Relaxed surfaces of NiPd4 (I4/mmm)

Miller indices refer to the conventional cell with roughly a = 2.8 Å, c = 19.1 Å. A slab's termination, or an adsorbate's site, needn't be the most stable one. Unless it was free, the lattice is the bulk crystal's, which may come from another functional.

A (105) slab (4 Ni and 16 Pd atoms, net moment 9.9 μB), relaxed in r2SCAN:
20
Lattice="2.7455 0 0 -1.3728 11.6318 0 0 0 21.1586" pbc="T T F"
Pd 0 8.95 7.175
Pd 1.373 11.379 7.217
Pd 1.373 2.155 7.308
Ni 1.373 6.756 7.292
Pd 0 4.587 7.353
Ni 1.373 5.145 9.436
Pd 0 7.366 9.386
Pd 1.373 0.539 9.498
Pd 1.373 9.776 9.451
Pd 0 2.957 9.62
Pd 0 5.725 11.538
Ni 1.373 3.538 11.723
Pd 1.373 8.144 11.661
Pd 0 10.538 11.708
Pd 0 1.316 11.773
Pd 0 4.095 13.806
Ni 1.373 1.926 13.867
Pd 1.373 6.527 13.85
Pd 0 8.935 13.942
Pd 1.373 11.364 13.984

A (105) slab with H added as an adsorbate (1 H, 12 Ni and 48 Pd atoms, net moment 28 μB), relaxed in r2SCAN with the first 30 atoms held:
61
Lattice="8.2366 0 0 -1.3728 11.6318 0 0 0 21.1586" pbc="T T F"
Pd 0 8.95 5.925
Pd 2.746 8.95 5.925
Pd 5.491 8.95 5.925
Ni 1.373 6.756 6.042
Ni 4.118 6.756 6.042
Ni 6.864 6.756 6.042
Pd 1.373 11.379 5.967
Pd 4.118 11.379 5.967
Pd 6.864 11.379 5.967
Pd 1.373 2.155 6.058
Pd 4.118 2.155 6.058
Pd 6.864 2.155 6.058
Pd 0 4.587 6.103
Pd 2.746 4.587 6.103
Pd 5.491 4.587 6.103
Pd 0 7.366 8.136
Pd 2.746 7.366 8.136
Pd 5.491 7.366 8.136
Pd 1.373 0.539 8.248
Pd 4.118 0.539 8.248
Pd 6.864 0.539 8.248
Ni 1.373 5.145 8.186
Ni 4.118 5.145 8.186
Ni 6.864 5.145 8.186
Pd 1.373 9.776 8.201
Pd 4.118 9.776 8.201
Pd 6.864 9.776 8.201
Pd 0 2.957 8.37
Pd 2.746 2.957 8.37
Pd 5.491 2.957 8.37
Pd 0 5.726 10.287
Pd 2.745 5.726 10.286
Pd 5.49 5.732 10.286
Pd 1.372 8.147 10.409
Pd 6.865 8.147 10.41
Pd 4.117 8.152 10.409
Pd 0.003 1.321 10.534
Pd 2.743 1.32 10.533
Pd 5.491 1.325 10.523
Ni 1.372 3.537 10.47
Ni 4.119 3.541 10.47
Ni 6.863 3.541 10.471
Pd 0 10.545 10.474
Pd 2.742 10.548 10.464
Pd 5.494 10.548 10.463
Ni 4.14 1.937 12.615
Ni 6.844 1.939 12.616
Ni 1.37 1.96 12.634
Pd -0.004 4.1 12.554
Pd 2.749 4.098 12.552
Pd 5.491 4.111 12.56
Pd 1.373 6.524 12.597
Pd 4.116 6.523 12.597
Pd 6.863 6.527 12.597
Pd 0 8.92 12.696
Pd 2.746 8.935 12.689
Pd 5.489 8.937 12.688
Pd 4.118 11.367 12.733
Pd 1.406 11.355 12.771
Pd 6.83 11.353 12.771
H 1.371 0.423 13.552

A (105) slab with H added as an adsorbate (1 H, 12 Ni and 48 Pd atoms, net moment 28.4 μB), relaxed in r2SCAN with the first 30 atoms held:
61
Lattice="8.2366 0 0 -1.3728 11.6318 0 0 0 21.1586" pbc="T T F"
Pd 0 8.95 5.925
Pd 2.746 8.95 5.925
Pd 5.491 8.95 5.925
Ni 1.373 6.756 6.042
Ni 4.118 6.756 6.042
Ni 6.864 6.756 6.042
Pd 1.373 11.379 5.967
Pd 4.118 11.379 5.967
Pd 6.864 11.379 5.967
Pd 1.373 2.155 6.058
Pd 4.118 2.155 6.058
Pd 6.864 2.155 6.058
Pd 0 4.587 6.103
Pd 2.746 4.587 6.103
Pd 5.491 4.587 6.103
Pd 0 7.366 8.136
Pd 2.746 7.366 8.136
Pd 5.491 7.366 8.136
Pd 1.373 0.539 8.248
Pd 4.118 0.539 8.248
Pd 6.864 0.539 8.248
Ni 1.373 5.145 8.186
Ni 4.118 5.145 8.186
Ni 6.864 5.145 8.186
Pd 1.373 9.776 8.201
Pd 4.118 9.776 8.201
Pd 6.864 9.776 8.201
Pd 0 2.957 8.37
Pd 2.746 2.957 8.37
Pd 5.491 2.957 8.37
Pd 0 5.724 10.295
Pd 2.745 5.718 10.288
Pd 5.492 5.72 10.287
Pd 1.374 8.14 10.409
Pd 4.116 8.138 10.41
Pd 6.864 8.143 10.409
Pd 0 1.329 10.541
Pd 2.743 1.318 10.534
Pd 5.493 1.319 10.534
Ni 1.374 3.538 10.466
Ni 4.118 3.535 10.467
Ni 6.863 3.539 10.466
Pd 0.002 10.539 10.454
Pd 2.746 10.543 10.459
Pd 5.488 10.538 10.454
Ni 1.342 1.891 12.628
Ni 4.117 1.914 12.625
Ni 6.896 1.892 12.628
Pd 2.751 4.073 12.554
Pd 5.486 4.072 12.553
Pd 0.001 4.154 12.587
Pd 1.382 6.525 12.596
Pd 4.118 6.508 12.597
Pd 6.855 6.522 12.595
Pd 0.004 8.92 12.69
Pd 2.747 8.929 12.689
Pd 5.486 8.918 12.689
Pd 1.376 11.347 12.735
Pd 6.863 11.312 12.723
Pd 4.114 11.35 12.736
H -0.003 2.609 13.453

A (105) slab with H added as an adsorbate (1 H, 12 Ni and 48 Pd atoms, net moment 28.1 μB), relaxed in r2SCAN with the first 30 atoms held:
61
Lattice="8.2366 0 0 -1.3728 11.6318 0 0 0 21.1586" pbc="T T F"
Pd 0 8.95 5.925
Pd 2.746 8.95 5.925
Pd 5.491 8.95 5.925
Ni 1.373 6.756 6.042
Ni 4.118 6.756 6.042
Ni 6.864 6.756 6.042
Pd 1.373 11.379 5.967
Pd 4.118 11.379 5.967
Pd 6.864 11.379 5.967
Pd 1.373 2.155 6.058
Pd 4.118 2.155 6.058
Pd 6.864 2.155 6.058
Pd 0 4.587 6.103
Pd 2.746 4.587 6.103
Pd 5.491 4.587 6.103
Pd 0 7.366 8.136
Pd 2.746 7.366 8.136
Pd 5.491 7.366 8.136
Pd 1.373 0.539 8.248
Pd 4.118 0.539 8.248
Pd 6.864 0.539 8.248
Ni 1.373 5.145 8.186
Ni 4.118 5.145 8.186
Ni 6.864 5.145 8.186
Pd 1.373 9.776 8.201
Pd 4.118 9.776 8.201
Pd 6.864 9.776 8.201
Pd 0 2.957 8.37
Pd 2.746 2.957 8.37
Pd 5.491 2.957 8.37
Pd 0 5.732 10.285
Pd 2.744 5.721 10.288
Pd 5.493 5.722 10.288
Pd 1.373 8.146 10.41
Pd 4.119 8.141 10.411
Pd 6.863 8.145 10.409
Pd 0 1.325 10.541
Pd 2.745 1.325 10.531
Pd 5.492 1.324 10.53
Ni 1.364 3.539 10.465
Ni 4.119 3.539 10.464
Ni 6.873 3.539 10.465
Pd -0.003 10.543 10.461
Pd 2.746 10.544 10.455
Pd 5.494 10.541 10.462
Pd 2.744 4.072 12.546
Pd 5.493 4.074 12.547
Ni 1.342 1.929 12.633
Ni 4.119 1.913 12.624
Ni 6.894 1.931 12.632
Pd 0 4.136 12.557
Pd 1.38 6.523 12.599
Pd 4.117 6.504 12.598
Pd 6.857 6.526 12.599
Pd 0 8.926 12.688
Pd 2.747 8.925 12.687
Pd 5.49 8.922 12.689
Pd 1.381 11.352 12.728
Pd 4.11 11.352 12.728
Pd 6.863 11.313 12.799
H 0 1.257 13.502

A (105) slab with O added as an adsorbate (12 Ni, 1 O and 48 Pd atoms, net moment 29.2 μB), relaxed in r2SCAN with the first 30 atoms held:
61
Lattice="8.2366 0 0 -1.3728 11.6318 0 0 0 21.1586" pbc="T T F"
Pd 0 8.95 5.925
Pd 2.746 8.95 5.925
Pd 5.491 8.95 5.925
Ni 1.373 6.756 6.042
Ni 4.118 6.756 6.042
Ni 6.864 6.756 6.042
Pd 1.373 11.379 5.967
Pd 4.118 11.379 5.967
Pd 6.864 11.379 5.967
Pd 1.373 2.155 6.058
Pd 4.118 2.155 6.058
Pd 6.864 2.155 6.058
Pd 0 4.587 6.103
Pd 2.746 4.587 6.103
Pd 5.491 4.587 6.103
Pd 0 7.366 8.136
Pd 2.746 7.366 8.136
Pd 5.491 7.366 8.136
Pd 1.373 0.539 8.248
Pd 4.118 0.539 8.248
Pd 6.864 0.539 8.248
Ni 1.373 5.145 8.186
Ni 4.118 5.145 8.186
Ni 6.864 5.145 8.186
Pd 1.373 9.776 8.201
Pd 4.118 9.776 8.201
Pd 6.864 9.776 8.201
Pd 0 2.957 8.37
Pd 2.746 2.957 8.37
Pd 5.491 2.957 8.37
Pd -0.001 5.713 10.302
Pd 2.746 5.72 10.283
Pd 5.491 5.721 10.283
Pd 1.373 8.134 10.404
Pd 4.116 8.135 10.405
Pd 6.864 8.137 10.406
Pd 0.001 10.536 10.45
Pd 2.747 10.537 10.447
Pd 2.743 1.319 10.543
Pd 5.495 1.321 10.541
Ni 1.375 3.534 10.464
Ni 4.117 3.533 10.456
Ni 6.863 3.534 10.465
Pd 5.489 10.536 10.45
Pd 0 1.326 10.576
Pd 2.769 4.081 12.542
Pd 5.465 4.082 12.542
Ni 4.117 1.896 12.63
Pd 0.001 4.16 12.584
Pd 1.38 6.518 12.591
Pd 4.116 6.505 12.597
Pd 6.857 6.512 12.592
Ni 1.425 1.855 12.697
Ni 6.811 1.86 12.696
Pd 0.006 8.898 12.687
Pd 2.747 8.909 12.683
Pd 5.482 8.892 12.685
Pd 6.864 11.245 12.723
Pd 1.385 11.314 12.724
Pd 4.106 11.319 12.726
O 0 2.402 13.681

A (105) slab with O added as an adsorbate (12 Ni, 1 O and 48 Pd atoms, net moment 28.9 μB), relaxed in r2SCAN with the first 30 atoms held:
61
Lattice="8.2366 0 0 -1.3728 11.6318 0 0 0 21.1586" pbc="T T F"
Pd 0 8.95 5.925
Pd 2.746 8.95 5.925
Pd 5.491 8.95 5.925
Ni 1.373 6.756 6.042
Ni 4.118 6.756 6.042
Ni 6.864 6.756 6.042
Pd 1.373 11.379 5.967
Pd 4.118 11.379 5.967
Pd 6.864 11.379 5.967
Pd 1.373 2.155 6.058
Pd 4.118 2.155 6.058
Pd 6.864 2.155 6.058
Pd 0 4.587 6.103
Pd 2.746 4.587 6.103
Pd 5.491 4.587 6.103
Pd 0 7.366 8.136
Pd 2.746 7.366 8.136
Pd 5.491 7.366 8.136
Pd 1.373 0.539 8.248
Pd 4.118 0.539 8.248
Pd 6.864 0.539 8.248
Ni 1.373 5.145 8.186
Ni 4.118 5.145 8.186
Ni 6.864 5.145 8.186
Pd 1.373 9.776 8.201
Pd 4.118 9.776 8.201
Pd 6.864 9.776 8.201
Pd 0 2.957 8.37
Pd 2.746 2.957 8.37
Pd 5.491 2.957 8.37
Pd 0.002 5.719 10.282
Pd 2.745 5.725 10.285
Pd 5.492 5.723 10.284
Pd 1.37 8.142 10.408
Pd 4.122 8.139 10.41
Pd 6.864 8.137 10.402
Pd 2.745 10.537 10.437
Pd 2.74 1.33 10.544
Pd 5.494 1.326 10.545
Ni 1.371 3.534 10.461
Ni 4.12 3.538 10.458
Ni 6.864 3.534 10.461
Pd -0.009 10.541 10.468
Pd 5.5 10.539 10.468
Pd -0.002 1.318 10.564
Pd -0.001 4.128 12.536
Pd 2.759 4.078 12.546
Pd 5.478 4.083 12.547
Ni 4.121 1.899 12.634
Pd 1.38 6.507 12.596
Pd 4.116 6.492 12.598
Pd 6.859 6.509 12.596
Ni 1.409 1.919 12.678
Ni 6.827 1.921 12.678
Pd 0 8.895 12.688
Pd 2.746 8.899 12.684
Pd 5.489 8.892 12.689
Pd 1.394 11.314 12.71
Pd 4.097 11.311 12.711
Pd 6.86 11.227 12.852
O 0.001 1.452 13.725
